Relaxed structures from a DFT study of a free-standing (-111) film of 6 cation layers cut from monoclinic (P21/c) HfO2; 2×1 cell, bare, doped with 2 Al for Hf and 1 O vacancy per 87 Å² cell

They can include metastable forms, forms that only their symmetry keeps from distorting, and reference structures, such as a clean host or a free molecule. Many lattices were held, and may come from another functional. Learned potentials proposed many of the starting structures, and made any amorphous part.

A film (2 Al, 46 Hf and 95 O atoms), relaxed in r2SCAN+rVV10:
143
Lattice="13.3856 0 0 3.2212 6.5086 0 0 0 32.1" pbc="T T F"
O 8.477 4.281 6.997
O 15.168 4.281 6.997
O 5.521 3.429 7.436
O 12.213 3.429 7.437
O 0.294 0.085 7.549
O 6.989 0.084 7.55
O 3.377 2.255 7.888
O 10.071 2.254 7.89
Hf 3.539 4.369 7.884
Hf 10.233 4.369 7.885
Hf 5.365 1.484 8.154
Hf 12.058 1.485 8.157
O 7.224 6.406 8.187
O 13.918 6.406 8.19
Hf 2.073 0.777 8.443
Hf 8.768 0.776 8.445
Hf 7.125 4.351 8.428
Hf 13.818 4.351 8.43
O 7.313 2.216 8.934
O 14.004 2.216 8.936
O 5.13 5.303 9.144
O 11.824 5.303 9.148
O 2.36 4.44 9.491
O 9.054 4.442 9.492
O 5.116 1.797 10.112
O 11.808 1.799 10.116
O 2.355 1.063 10.492
O 9.049 1.063 10.493
O 6.865 4.142 10.722
O 13.558 4.143 10.724
Hf 7.07 1.98 11.036
Hf 13.761 1.979 11.04
O 3.407 6.443 11.143
O 10.103 6.444 11.149
Hf 5.353 5.518 11.262
Hf 12.047 5.52 11.268
Hf 8.809 4.887 11.465
Hf 15.499 4.888 11.465
O 4.059 3.985 11.623
O 10.756 3.985 11.628
Hf 3.845 1.966 11.739
Hf 10.541 1.964 11.743
O 7.31 6.301 12.018
O 13.999 6.301 12.025
O 1.886 2.862 12.25
O 8.582 2.86 12.248
O 5.775 2.067 12.61
O 12.47 2.061 12.618
O 5.136 6 13.264
O 11.832 6 13.276
O 9.045 5.167 13.644
O 15.729 5.169 13.642
O 3.611 1.747 13.866
O 10.306 1.748 13.874
Hf 7.069 6.072 14.157
Hf 13.765 6.069 14.17
O 6.871 4.039 14.252
O 13.558 4.038 14.26
Hf 2.112 3.164 14.43
Hf 8.81 3.164 14.426
Hf 5.576 2.497 14.605
Hf 12.27 2.487 14.62
O 0.832 1.611 14.78
O 7.526 1.614 14.775
Hf 3.843 6.085 14.844
Hf 10.545 6.086 14.852
O 4.073 3.905 15.15
O 10.777 3.907 15.167
O 5.355 0.488 15.369
O 12.036 0.484 15.392
O 5.787 6.139 15.739
O 12.487 6.148 15.764
O 8.605 3.642 16.406
O 1.891 3.658 16.407
O 5.818 2.814 16.779
O 12.502 2.789 16.795
O 3.609 5.878 16.98
O 10.303 5.892 17.004
O 3.644 1.665 17.291
Hf 3.83 3.706 17.301
Hf 10.54 3.695 17.31
O 10.336 1.659 17.39
Hf 5.582 0.801 17.542
Hf 12.283 0.767 17.607
Hf 9.048 0.123 17.731
Hf 2.339 0.154 17.699
O 7.524 5.771 17.916
Hf 7.32 3.74 17.978
Hf 14.001 3.68 18.006
O 14.216 5.735 17.982
O 0.836 1.533 18.294
O 7.549 1.556 18.289
O 5.357 4.64 18.491
O 12.016 4.628 18.529
O 2.555 3.623 18.882
O 9.254 3.783 18.898
O 5.363 1.335 19.528
O 12.052 1.362 19.566
O 2.623 0.495 19.826
O 9.257 0.446 19.904
O 3.474 5.809 20.012
O 7.075 3.588 20.132
O 13.766 3.53 20.16
Hf 7.32 1.382 20.412
Hf 0.629 1.245 20.485
O 10.267 5.874 20.545
Hf 5.539 5.009 20.581
Hf 12.254 4.942 20.664
Hf 2.305 4.355 20.814
Hf 8.995 4.303 20.879
Hf 4.065 1.412 21.091
Hf 10.741 1.375 21.111
O 10.945 3.436 21.091
O 4.29 3.507 21.1
O 14.176 5.721 21.456
O 7.5 5.759 21.485
O 2.143 2.308 21.631
O 8.81 2.269 21.64
O 6.045 1.694 22.008
O 12.713 1.51 22.063
O 4.72 6.19 22.065
O 11.955 5.47 22.634
O 2.556 4.576 22.937
O 9.02 4.424 23.067
O 3.877 1.1 23.216
O 10.465 1.195 23.234
Al 7.678 5.768 23.377
Al 9.274 2.615 23.525
Hf 2.409 2.569 23.67
Hf 13.927 5.561 23.691
Hf 4.258 5.549 23.844
Hf 5.832 2.072 23.936
Hf 12.485 1.864 23.988
O 13.853 3.468 23.952
O 6.21 4.953 23.954
Hf 10.812 5.29 24.213
O 7.749 2.201 24.291
O 5.875 0.051 24.407
O 1.185 1.068 24.39
O 4.171 3.322 24.504
O 10.864 3.276 24.451
O 15.556 6.443 24.611
O 12.498 5.688 25.103

A film (2 Al, 46 Hf and 95 O atoms), relaxed in r2SCAN+rVV10:
143
Lattice="13.3856 0 0 3.2212 6.5086 0 0 0 32.1" pbc="T T F"
O 8.473 4.34 7.013
O 15.166 4.34 7.012
O 5.517 3.49 7.451
O 12.21 3.491 7.452
O 0.292 0.148 7.566
O 6.985 0.148 7.566
O 3.374 2.321 7.918
O 10.067 2.321 7.918
Hf 3.536 4.433 7.901
Hf 10.229 4.433 7.902
Hf 5.361 1.547 8.171
Hf 12.054 1.547 8.172
O 7.218 6.469 8.191
O 13.911 6.469 8.191
Hf 7.122 4.415 8.444
Hf 13.814 4.415 8.443
Hf 2.071 0.839 8.461
Hf 8.763 0.839 8.461
O 7.31 2.279 8.954
O 14.002 2.279 8.954
O 5.128 5.365 9.161
O 11.82 5.366 9.162
O 2.353 4.519 9.504
O 9.046 4.518 9.506
O 5.115 1.845 10.131
O 11.806 1.847 10.132
O 2.353 1.118 10.51
O 9.046 1.119 10.511
O 6.863 4.202 10.74
O 13.555 4.204 10.74
Hf 7.067 2.039 11.055
Hf 13.758 2.039 11.054
O 3.407 6.505 11.179
O 10.101 6.505 11.182
Hf 5.352 5.576 11.283
Hf 12.044 5.578 11.284
Hf 8.806 4.944 11.485
Hf 15.498 4.945 11.482
O 4.054 4.041 11.624
O 10.748 4.042 11.626
Hf 3.845 2.023 11.756
Hf 10.536 2.025 11.759
O 7.308 6.358 12.046
O 14 6.36 12.046
O 1.884 2.919 12.262
O 8.578 2.918 12.267
O 5.77 2.144 12.626
O 12.462 2.143 12.627
O 5.139 6.023 13.293
O 11.833 6.023 13.296
O 9.043 5.211 13.668
O 15.734 5.213 13.665
O 3.612 1.799 13.885
O 10.305 1.802 13.889
Hf 7.068 6.121 14.185
Hf 13.761 6.121 14.183
O 6.873 4.094 14.316
O 13.562 4.095 14.311
Hf 2.116 3.211 14.445
Hf 8.808 3.213 14.459
Hf 5.582 2.536 14.629
Hf 12.27 2.541 14.631
O 0.821 1.656 14.753
O 7.518 1.653 14.755
Hf 3.851 6.135 14.871
Hf 10.542 6.134 14.874
O 4.091 3.95 15.186
O 10.776 3.953 15.201
O 5.347 0.532 15.397
O 12.038 0.534 15.401
O 5.781 6.241 15.768
O 12.479 6.243 15.773
O 1.918 3.627 16.426
O 8.604 3.614 16.45
O 5.829 2.811 16.813
O 12.515 2.816 16.813
O 3.614 5.911 17.017
O 10.306 5.923 17.02
Hf 3.86 3.726 17.325
Hf 10.528 3.735 17.347
O 3.656 1.699 17.468
O 10.348 1.708 17.476
Hf 5.587 0.813 17.594
Hf 12.29 0.812 17.586
Hf 2.362 0.132 17.759
Hf 9.056 0.151 17.753
O 7.514 5.765 17.874
O 14.21 5.771 17.896
Hf 7.322 3.747 18.044
Hf 14.021 3.739 18.005
O 0.876 1.552 18.332
O 7.557 1.555 18.35
O 5.352 4.637 18.537
O 12.042 4.66 18.53
O 2.557 3.842 18.887
O 9.244 3.897 18.93
O 5.404 1.143 19.61
O 12.106 1.201 19.586
O 2.605 0.396 19.944
O 9.287 0.434 19.958
O 13.788 3.503 20.142
O 7.091 3.5 20.186
Hf 0.661 1.32 20.466
Hf 7.316 1.329 20.47
O 3.634 5.816 20.583
Hf 12.296 4.9 20.685
O 10.367 5.826 20.695
Hf 5.573 4.9 20.759
O 10.979 3.344 20.934
Hf 2.363 4.241 20.887
O 4.28 3.322 20.971
Hf 9.038 4.291 20.974
Hf 10.818 1.328 21.138
Hf 4.071 1.283 21.184
O 14.28 5.675 21.438
O 7.5 5.632 21.58
O 2.142 2.219 21.687
O 8.825 2.223 21.737
O 6.022 1.525 22.098
O 12.756 1.6 22.079
O 12.205 5.099 22.708
O 5.209 5.273 22.689
O 9.451 4.42 23.038
O 2.489 4.378 23.065
O 10.569 0.992 23.286
O 3.734 1.114 23.295
Al 2.643 2.6 23.577
Hf 14.131 5.502 23.652
Hf 9.101 2.509 23.775
Hf 6.997 5.516 23.89
Hf 5.776 1.77 24.04
Hf 12.568 1.831 24.046
O 7.213 3.404 24.131
Al 4.084 5.061 24.115
O 7.829 0.928 24.225
Hf 10.951 5.348 24.25
O 14.371 2.551 24.26
O 4.201 3.226 24.438
O 15.995 6.39 24.488
O 10.947 3.119 24.673
O 8.793 6.347 24.714
O 12.806 5.319 25.088
O 5.5 5.66 25.077

A film (2 Al, 46 Hf and 95 O atoms), relaxed in r2SCAN+rVV10:
143
Lattice="13.3856 0 0 3.2212 6.5086 0 0 0 32.1" pbc="T T F"
O 8.481 4.332 7.017
O 15.174 4.332 7.018
O 5.525 3.481 7.457
O 12.218 3.481 7.456
O 0.3 0.138 7.572
O 6.992 0.138 7.572
O 3.382 2.31 7.917
O 10.075 2.31 7.917
Hf 3.544 4.422 7.907
Hf 10.237 4.422 7.906
Hf 5.369 1.537 8.177
Hf 12.063 1.537 8.177
O 7.228 6.459 8.204
O 13.92 6.459 8.204
Hf 7.13 4.404 8.449
Hf 13.823 4.404 8.45
Hf 2.079 0.829 8.466
Hf 8.772 0.829 8.466
O 7.317 2.269 8.958
O 14.011 2.269 8.958
O 5.135 5.355 9.168
O 11.829 5.355 9.166
O 2.363 4.502 9.513
O 9.056 4.502 9.511
O 5.12 1.843 10.136
O 11.815 1.842 10.135
O 2.361 1.111 10.515
O 9.054 1.11 10.515
O 6.87 4.195 10.745
O 13.563 4.194 10.745
Hf 7.073 2.031 11.059
Hf 13.768 2.031 11.06
O 3.415 6.496 11.18
O 10.108 6.496 11.178
Hf 5.359 5.57 11.288
Hf 12.053 5.569 11.287
Hf 8.813 4.938 11.486
Hf 15.507 4.937 11.489
O 4.064 4.035 11.638
O 10.756 4.035 11.636
Hf 3.851 2.017 11.763
Hf 10.545 2.016 11.76
O 7.315 6.353 12.048
O 14.008 6.351 12.048
O 1.893 2.911 12.271
O 8.585 2.912 12.266
O 5.778 2.13 12.632
O 12.472 2.13 12.631
O 5.146 6.027 13.298
O 11.839 6.027 13.295
O 9.048 5.211 13.668
O 15.742 5.208 13.67
O 3.619 1.799 13.893
O 10.312 1.795 13.889
Hf 7.076 6.118 14.185
Hf 13.768 6.118 14.187
O 6.875 4.091 14.304
O 13.572 4.09 14.309
Hf 8.816 3.208 14.446
Hf 2.122 3.21 14.46
Hf 5.583 2.539 14.633
Hf 12.281 2.535 14.631
O 0.833 1.652 14.767
O 7.522 1.655 14.765
Hf 3.856 6.132 14.876
Hf 10.55 6.133 14.873
O 10.789 3.948 15.186
O 4.089 3.952 15.201
O 5.352 0.532 15.402
O 12.046 0.53 15.399
O 5.794 6.232 15.775
O 12.481 6.231 15.771
O 1.916 3.626 16.448
O 8.615 3.64 16.424
O 5.828 2.82 16.812
O 12.527 2.815 16.813
O 3.619 5.926 17.021
O 10.312 5.914 17.019
Hf 3.841 3.739 17.347
Hf 10.558 3.73 17.325
O 3.659 1.711 17.465
O 10.352 1.702 17.456
Hf 5.603 0.816 17.585
Hf 12.285 0.817 17.592
Hf 9.06 0.137 17.759
Hf 2.368 0.156 17.752
O 7.523 5.777 17.906
O 14.213 5.771 17.883
Hf 7.333 3.745 18.003
Hf 14.02 3.752 18.043
O 0.869 1.561 18.346
O 7.573 1.558 18.329
O 12.05 4.642 18.536
O 5.354 4.665 18.528
O 9.255 3.837 18.886
O 2.557 3.893 18.93
O 5.416 1.218 19.582
O 12.099 1.161 19.606
O 9.303 0.407 19.941
O 2.598 0.445 19.955
O 7.099 3.512 20.141
O 13.788 3.51 20.186
Hf 7.358 1.33 20.463
Hf 14.013 1.34 20.467
O 10.328 5.825 20.57
Hf 5.607 4.911 20.68
O 3.675 5.836 20.681
Hf 12.269 4.911 20.756
O 4.292 3.357 20.938
Hf 9.059 4.252 20.883
O 10.977 3.335 20.978
Hf 2.349 4.302 20.971
Hf 4.129 1.34 21.134
Hf 10.768 1.295 21.181
O 7.591 5.687 21.433
O 14.196 5.644 21.577
O 2.136 2.234 21.734
O 8.838 2.23 21.683
O 12.719 1.532 22.095
O 6.069 1.609 22.075
O 5.513 5.123 22.702
O 11.901 5.301 22.683
O 2.762 4.435 23.034
O 9.182 4.392 23.06
O 3.881 1.006 23.283
O 10.432 1.129 23.293
Al 9.34 2.615 23.572
Hf 7.441 5.517 23.646
Hf 2.412 2.523 23.771
Hf 13.692 5.531 23.886
Hf 5.88 1.844 24.042
Hf 12.472 1.785 24.036
O 13.908 3.419 24.121
Al 10.78 5.079 24.11
O 1.14 0.944 24.227
Hf 4.261 5.364 24.246
O 7.683 2.563 24.255
O 10.898 3.243 24.43
O 9.307 6.403 24.483
O 4.259 3.134 24.667
O 15.489 6.361 24.71
O 6.117 5.33 25.083
O 12.197 5.673 25.074

A film (2 Al, 46 Hf and 95 O atoms), relaxed in r2SCAN+rVV10:
143
Lattice="13.3856 0 0 3.2212 6.5086 0 0 0 32.1" pbc="T T F"
O 8.468 4.36 7.003
O 15.162 4.357 6.998
O 5.514 3.508 7.439
O 12.205 3.509 7.44
O 0.287 0.165 7.554
O 6.979 0.168 7.555
O 3.37 2.338 7.904
O 10.062 2.339 7.902
Hf 3.533 4.45 7.886
Hf 10.223 4.45 7.892
Hf 5.358 1.565 8.162
Hf 12.048 1.565 8.161
O 7.215 6.487 8.184
O 13.906 6.487 8.181
Hf 2.067 0.856 8.448
Hf 8.758 0.859 8.448
Hf 7.117 4.432 8.434
Hf 13.811 4.432 8.429
O 7.306 2.298 8.944
O 13.997 2.296 8.941
O 5.124 5.381 9.149
O 11.814 5.386 9.149
O 2.35 4.535 9.49
O 9.042 4.534 9.498
O 5.112 1.867 10.121
O 11.797 1.868 10.119
O 2.35 1.135 10.497
O 9.04 1.14 10.499
O 6.859 4.222 10.731
O 13.55 4.223 10.724
Hf 7.066 2.059 11.048
Hf 13.75 2.057 11.04
O 0.183 0.015 11.167
O 6.873 0.016 11.17
Hf 5.349 5.596 11.269
Hf 12.038 5.597 11.266
Hf 8.801 4.961 11.479
Hf 15.494 4.962 11.466
O 4.051 4.061 11.61
O 10.743 4.063 11.615
Hf 3.841 2.043 11.743
Hf 10.526 2.047 11.752
O 7.306 6.38 12.037
O 13.995 6.379 12.03
O 1.879 2.936 12.243
O 8.572 2.94 12.265
O 5.769 2.168 12.62
O 12.453 2.163 12.611
O 5.142 6.037 13.281
O 11.826 6.047 13.276
O 15.732 5.225 13.646
O 9.039 5.236 13.665
O 3.608 1.824 13.871
O 10.298 1.823 13.883
Hf 7.066 6.15 14.176
Hf 13.758 6.136 14.159
O 6.876 4.123 14.309
O 13.556 4.112 14.298
Hf 2.112 3.227 14.429
Hf 8.801 3.241 14.482
Hf 5.586 2.575 14.617
Hf 12.262 2.557 14.614
O 14.198 1.671 14.721
O 7.516 1.678 14.763
Hf 3.853 6.153 14.853
Hf 10.545 6.153 14.856
O 4.092 3.973 15.175
O 10.769 3.969 15.198
O 12.038 0.538 15.373
O 5.345 0.576 15.379
O 12.473 6.253 15.743
O 5.778 6.281 15.762
O 1.925 3.616 16.41
O 8.587 3.647 16.475
O 12.516 2.791 16.791
O 5.833 2.873 16.827
O 3.622 5.919 17.001
O 10.308 5.956 17.009
Hf 10.492 3.72 17.348
Hf 3.874 3.756 17.316
Hf 12.285 0.797 17.54
Hf 5.605 0.868 17.53
O 3.656 1.734 17.501
O 10.343 1.693 17.452
Hf 9.041 0.146 17.724
Hf 2.396 0.132 17.767
O 7.537 5.806 17.795
O 14.187 5.762 17.832
Hf 14.005 3.739 17.969
Hf 7.336 3.836 18.168
O 0.907 1.542 18.329
O 7.553 1.6 18.385
O 12.025 4.635 18.481
O 5.328 4.668 18.603
O 2.539 3.902 18.86
O 9.257 3.799 18.959
O 12.113 1.128 19.542
O 5.404 1.186 19.546
O 9.246 0.311 19.907
O 2.683 0.322 20.02
O 13.753 3.493 20.093
O 7.195 4.154 20.309
Hf 7.294 1.147 20.431
Hf 0.667 1.299 20.41
Hf 12.228 4.822 20.647
Al 5.458 4.918 20.594
O 10.222 5.714 20.586
O 3.71 5.829 20.659
Al 9.151 4.13 20.788
Hf 2.339 4.339 20.828
O 4.312 3.448 20.873
Hf 4.108 1.509 21.037
O 10.9 3.314 20.951
Hf 10.754 1.282 21.054
O 14.217 5.644 21.435
O 8.772 2.225 21.479
O 2.14 2.31 21.589
O 6.014 1.616 21.976
O 12.71 1.578 21.976
O 5.599 5.204 22.482
O 12.064 5.19 22.628
O 8.956 4.523 22.671
O 2.547 4.457 22.97
O 3.874 0.938 23.067
O 10.505 1.064 23.154
Hf 9.01 2.552 23.498
Hf 2.402 2.476 23.631
Hf 13.945 5.424 23.683
Hf 7.231 5.347 23.798
O 1.087 0.955 23.94
O 7.768 0.958 23.902
Hf 5.804 1.742 23.946
Hf 12.462 1.803 23.905
Hf 4.175 5.419 23.98
O 13.898 3.356 24.074
O 7.207 3.323 24.231
Hf 10.843 5.403 24.177
O 10.761 3.267 24.413
O 4.201 3.113 24.452
O 15.565 6.385 24.607
O 8.88 6.313 24.699
O 5.78 5.498 25.097
O 12.547 5.558 25.102

A film (2 Al, 46 Hf and 95 O atoms), relaxed in r2SCAN+rVV10:
143
Lattice="13.3856 0 0 3.2212 6.5086 0 0 0 32.1" pbc="T T F"
O 8.455 4.35 6.982
O 15.15 4.349 6.982
O 5.5 3.5 7.423
O 12.193 3.5 7.421
O 0.275 0.156 7.534
O 6.967 0.158 7.534
O 3.357 2.33 7.885
O 10.049 2.33 7.882
Hf 3.519 4.442 7.872
Hf 10.211 4.441 7.87
Hf 5.344 1.556 8.142
Hf 12.037 1.556 8.138
O 7.201 6.479 8.162
O 13.893 6.478 8.158
Hf 2.054 0.847 8.43
Hf 8.746 0.848 8.428
Hf 7.104 4.425 8.414
Hf 13.798 4.424 8.412
O 7.292 2.289 8.923
O 13.986 2.288 8.921
O 5.11 5.375 9.133
O 11.802 5.375 9.13
O 2.336 4.527 9.476
O 9.029 4.525 9.475
O 5.096 1.858 10.102
O 11.788 1.857 10.097
O 2.336 1.129 10.479
O 9.028 1.128 10.478
O 6.845 4.215 10.711
O 13.537 4.213 10.707
Hf 7.049 2.049 11.023
Hf 13.742 2.05 11.022
O 6.86 0.008 11.149
O 0.17 0.007 11.15
Hf 5.332 5.589 11.256
Hf 12.027 5.586 11.251
Hf 8.786 4.956 11.453
Hf 15.481 4.954 11.454
O 4.037 4.052 11.595
O 10.728 4.053 11.595
Hf 3.824 2.036 11.728
Hf 10.518 2.034 11.724
O 7.287 6.371 12.019
O 13.986 6.369 12.014
O 1.867 2.93 12.231
O 8.559 2.929 12.233
O 5.753 2.157 12.598
O 12.443 2.155 12.589
O 5.119 6.028 13.271
O 11.819 6.04 13.259
O 9.021 5.223 13.633
O 15.723 5.222 13.642
O 3.595 1.818 13.858
O 10.287 1.809 13.853
Hf 7.043 6.133 14.155
Hf 13.75 6.132 14.155
O 6.854 4.108 14.297
O 13.548 4.106 14.276
Hf 2.095 3.225 14.427
Hf 8.795 3.223 14.42
Hf 5.566 2.548 14.597
Hf 12.255 2.546 14.591
O 7.5 1.666 14.722
O 14.189 1.666 14.708
Hf 10.53 6.145 14.831
Hf 3.83 6.153 14.857
O 10.766 3.966 15.147
O 4.076 3.961 15.182
O 5.326 0.543 15.363
O 12.023 0.546 15.369
O 12.461 6.24 15.738
O 5.765 6.281 15.748
O 1.89 3.611 16.413
O 8.6 3.631 16.404
O 5.823 2.8 16.799
O 12.503 2.831 16.768
O 3.594 5.948 17.007
O 10.295 5.928 16.973
Hf 3.817 3.737 17.302
Hf 10.554 3.75 17.293
O 10.326 1.717 17.402
Hf 5.589 0.796 17.543
O 3.654 1.714 17.502
Hf 12.241 0.85 17.587
Hf 9.067 0.128 17.728
Hf 2.332 0.159 17.742
O 7.489 5.762 17.837
O 14.211 5.781 17.832
Hf 7.322 3.736 17.981
Hf 13.954 3.777 18.011
O 7.611 1.543 18.329
O 0.801 1.588 18.355
O 5.329 4.658 18.489
O 12.034 4.669 18.495
O 2.504 3.878 18.864
O 9.277 3.885 18.868
O 5.507 1.018 19.566
O 11.955 1.268 19.587
O 2.587 0.428 19.892
O 9.394 0.355 19.999
O 7.084 3.479 20.111
O 13.657 3.658 20.157
Hf 7.456 1.27 20.409
Hf 13.9 1.399 20.433
Hf 5.575 4.92 20.65
O 10.559 5.672 20.604
O 3.642 5.879 20.631
Al 12.511 5.135 20.674
O 4.272 3.342 20.845
Hf 2.328 4.294 20.842
Hf 8.998 4.409 20.814
Hf 4.117 1.327 21.036
Al 10.883 0.992 21.091
O 9.214 2.385 21.4
O 7.518 5.663 21.381
O 14.321 5.709 21.389
O 2.085 2.266 21.592
O 6.083 1.573 21.936
O 12.492 1.729 21.904
O 12.176 4.97 22.469
O 5.415 5.101 22.658
O 9.266 4.467 22.895
O 2.569 4.425 22.975
O 10.513 0.929 23.08
O 3.883 1.026 23.115
Hf 9.179 2.45 23.503
Hf 2.403 2.453 23.646
Hf 13.994 5.36 23.638
Hf 7.279 5.384 23.72
O 1.07 0.891 23.843
O 7.834 0.912 23.773
Hf 5.847 1.764 23.899
Hf 12.471 1.757 23.888
O 7.277 3.32 24.05
Hf 10.913 5.369 24.009
O 13.925 3.29 24.11
Hf 4.159 5.357 24.201
O 4.205 3.134 24.541
O 10.892 3.117 24.452
O 8.931 6.352 24.62
O 15.575 6.336 24.653
O 12.577 5.505 25.008
O 5.909 5.558 25.118

A film (2 Al, 46 Hf and 95 O atoms), relaxed in r2SCAN+rVV10:
143
Lattice="13.3856 0 0 3.2212 6.5086 0 0 0 32.2" pbc="T T F"
O 8.484 4.355 6.998
O 15.177 4.352 6.994
O 5.529 3.504 7.434
O 12.219 3.505 7.434
O 0.303 0.161 7.55
O 6.994 0.164 7.551
O 3.386 2.336 7.907
O 10.076 2.337 7.904
Hf 3.547 4.447 7.883
Hf 10.238 4.448 7.888
Hf 5.373 1.562 8.158
Hf 12.063 1.561 8.154
O 7.229 6.484 8.176
O 13.918 6.484 8.17
Hf 2.082 0.851 8.445
Hf 8.772 0.854 8.445
Hf 7.132 4.429 8.429
Hf 13.825 4.43 8.424
O 7.32 2.295 8.94
O 14.013 2.292 8.935
O 5.139 5.377 9.146
O 11.83 5.381 9.145
O 2.362 4.537 9.485
O 9.056 4.533 9.492
O 5.128 1.86 10.119
O 11.814 1.857 10.113
O 2.366 1.129 10.494
O 9.054 1.135 10.496
O 6.874 4.218 10.727
O 13.564 4.217 10.721
Hf 7.079 2.055 11.044
Hf 13.767 2.052 11.033
O 0.199 0.01 11.168
O 6.888 0.012 11.165
Hf 5.364 5.59 11.268
Hf 12.052 5.591 11.266
Hf 8.816 4.959 11.471
Hf 15.509 4.958 11.463
O 4.065 4.055 11.604
O 10.756 4.056 11.608
Hf 3.859 2.038 11.741
Hf 10.543 2.039 11.743
O 7.322 6.374 12.034
O 14.008 6.372 12.028
O 1.896 2.93 12.237
O 8.587 2.936 12.259
O 5.785 2.164 12.619
O 12.468 2.158 12.602
O 5.16 6.026 13.282
O 11.834 6.042 13.275
O 15.746 5.215 13.641
O 9.052 5.231 13.658
O 3.625 1.814 13.868
O 10.313 1.814 13.873
Hf 7.086 6.142 14.174
Hf 13.763 6.127 14.161
O 6.89 4.116 14.316
O 13.569 4.102 14.292
Hf 2.125 3.217 14.415
Hf 8.819 3.233 14.454
Hf 12.276 2.544 14.604
Hf 5.602 2.558 14.625
O 0.826 1.661 14.706
O 7.535 1.673 14.754
Hf 3.862 6.146 14.847
Hf 10.551 6.152 14.865
O 4.107 3.964 15.17
O 10.785 3.963 15.182
O 12.051 0.529 15.364
O 5.358 0.562 15.39
O 12.478 6.239 15.743
O 5.792 6.285 15.762
O 1.937 3.601 16.396
O 8.611 3.642 16.453
O 12.534 2.778 16.781
O 5.853 2.852 16.826
O 3.635 5.915 16.992
O 10.316 5.96 17.018
Hf 3.869 3.75 17.298
Hf 10.539 3.713 17.327
O 10.35 1.686 17.425
Hf 12.294 0.788 17.548
O 3.668 1.731 17.476
Hf 5.604 0.866 17.596
Hf 2.419 0.147 17.745
Hf 9.048 0.145 17.731
O 7.547 5.795 17.82
O 14.192 5.758 17.815
Hf 14.016 3.738 17.957
Hf 7.403 3.802 18.102
O 0.926 1.524 18.336
O 7.539 1.594 18.415
O 12.042 4.63 18.469
O 5.367 4.662 18.539
O 2.541 3.925 18.843
O 9.31 3.788 18.927
O 12.101 1.145 19.534
O 5.348 1.175 19.612
O 9.251 0.297 19.901
O 2.756 0.409 20.147
O 13.74 3.482 20.058
O 7.316 4.04 20.299
Hf 0.667 1.304 20.428
Hf 7.262 1.14 20.46
O 10.232 5.695 20.598
O 3.63 5.82 20.628
Hf 5.479 4.839 20.671
Hf 12.236 4.821 20.65
Al 9.22 4.09 20.786
Hf 2.282 4.257 20.84
O 4.183 3.281 20.89
Al 4.209 1.467 21.019
O 10.925 3.291 20.955
Hf 10.758 1.251 21.069
O 14.198 5.607 21.449
O 8.802 2.195 21.484
O 1.961 2.345 21.644
O 5.992 1.727 21.931
O 12.695 1.528 21.994
O 12.064 5.162 22.636
O 8.955 4.51 22.681
O 5.529 5.136 22.668
O 3.877 0.911 22.872
O 2.574 4.461 23.004
O 10.508 1.036 23.18
Hf 9.008 2.542 23.502
Hf 2.41 2.417 23.581
Hf 13.941 5.39 23.702
O 7.747 0.945 23.846
Hf 5.787 1.756 23.887
Hf 12.461 1.778 23.924
Hf 7.228 5.366 23.875
O 1.081 0.912 23.987
O 13.892 3.326 24.073
O 7.208 3.328 24.242
Hf 4.117 5.389 24.174
Hf 10.831 5.396 24.167
O 10.757 3.255 24.418
O 4.192 3.053 24.478
O 8.859 6.344 24.696
O 15.551 6.358 24.682
O 12.527 5.546 25.106
O 5.801 5.518 25.206
